Relaxed point defects in LaZr2YS6 (P21/m)

Each is one defect in a periodic cell, named by the atoms that it adds and removes. Nearby atoms may have rearranged, and its site needn't be the most stable one. Unless it was free, the lattice is the bulk crystal's, which may come from another functional.

One interstitial He atom (HeLa6S36Y6Zr12), relaxed in r2SCAN with the lattice free:
61
Lattice="-10.8946 0 -0.2285 14.3795 0 -10.2194 0 -11.503 0" pbc="T T T"
Y 5.397 -10.537 -10.372
Y 5.395 -6.71 -10.381
Y 5.397 -2.883 -10.372
S 7.397 -8.627 -9.987
S 7.397 -4.793 -9.987
S 7.411 -0.959 -9.99
S 2.856 -10.507 -9.117
S 2.874 -6.71 -9.109
S 2.856 -2.913 -9.117
He 4.694 -0.959 -8.967
La 8.8 -10.542 -8.221
La 8.806 -6.71 -8.229
La 8.8 -2.878 -8.221
S 0.156 -8.627 -7.957
S 0.156 -4.794 -7.957
S 0.191 -0.959 -7.955
S 5.857 -10.515 -7.574
S 5.845 -6.71 -7.607
S 5.857 -2.905 -7.574
Zr 1.536 -10.515 -6.868
Zr 1.528 -6.71 -6.881
Zr 1.536 -2.905 -6.868
S 8.38 -0.959 -6.07
S 8.352 -8.62 -6.035
S 8.352 -4.801 -6.035
S 3.119 -8.617 -5.933
Zr 5.764 -8.591 -5.885
S 3.119 -4.803 -5.933
Zr 5.764 -4.829 -5.885
S 3.124 -0.959 -5.945
Zr 5.802 -0.959 -5.887
Zr -2.291 -10.588 -4.528
S 0.356 -10.55 -4.497
Zr -2.294 -6.71 -4.494
S 0.36 -6.71 -4.499
S 0.356 -2.87 -4.497
Zr -2.291 -2.832 -4.528
S -4.877 -10.543 -4.367
S -4.877 -2.877 -4.367
S -4.89 -6.71 -4.346
Zr 1.941 -8.656 -3.558
Zr 1.941 -4.764 -3.558
Zr 1.948 -0.959 -3.561
S -2.371 -8.636 -2.826
S -2.371 -4.784 -2.826
S -2.375 -0.959 -2.802
S 3.309 -10.544 -2.465
S 3.284 -6.71 -2.471
S 3.309 -2.876 -2.465
La -5.336 -8.628 -2.195
La -5.336 -4.792 -2.195
La -5.335 -0.959 -2.188
S 0.592 -8.632 -1.33
S 0.592 -4.788 -1.33
S 0.593 -0.959 -1.336
S -3.937 -10.541 -0.434
S -3.941 -6.71 -0.438
S -3.937 -2.879 -0.434
Y -1.936 -8.62 -0.071
Y -1.936 -4.8 -0.071
Y -1.936 -0.959 -0.046
